Relaxed crystal structures

Co3Sn2 (Pnma), relaxed in PBEsol:
{"group": "Pnma", "cell": {"a": 6.915, "b": 5.165, "c": 8.024}, "sites": [["Co", "4c", 0.086, 0.25, 0.1266], ["Co", "8d", 0.2326, 0.5098, 0.877], ["Sn", "4c", 0.4003, 0.25, 0.6481], ["Sn", "4c", 0.4394, 0.25, 0.0914]]}

SmZrSn (P4/nmm), relaxed in r2SCAN:
{"group": "P4/nmm", "origin": 2, "cell": {"a": 4.41, "c": 8.419}, "sites": [["Sm", "2c", 0.25, 0.25, 0.3453], ["Zr", "2a", 0.75, 0.25, 0], ["Sn", "2c", 0.25, 0.25, 0.7419]]}

SmZrSn (I4/mmm), relaxed in r2SCAN:
{"group": "I4/mmm", "cell": {"a": 4.409, "c": 16.846}, "sites": [["Sm", "4e", 0, 0, 0.3244], ["Zr", "4c", 0, 0.5, 0], ["Sn", "4e", 0, 0, 0.1282]]}

Pr3NiSn7 (Amm2), relaxed in r2SCAN:
{"group": "Amm2", "cell": {"a": 4.585, "b": 4.538, "c": 27.556}, "sites": [["Pr", "2a", 0, 0, 0], ["Pr", "2a", 0, 0, 0.3705], ["Pr", "2b", 0.5, 0, 0.684], ["Ni", "2b", 0.5, 0, 0.5565], ["Sn", "2a", 0, 0, 0.188], ["Sn", "2a", 0, 0, 0.5945], ["Sn", "2a", 0, 0, 0.779], ["Sn", "2b", 0.5, 0, 0.0946], ["Sn", "2b", 0.5, 0, 0.2794], ["Sn", "2b", 0.5, 0, 0.4659], ["Sn", "2b", 0.5, 0, 0.8985]]}
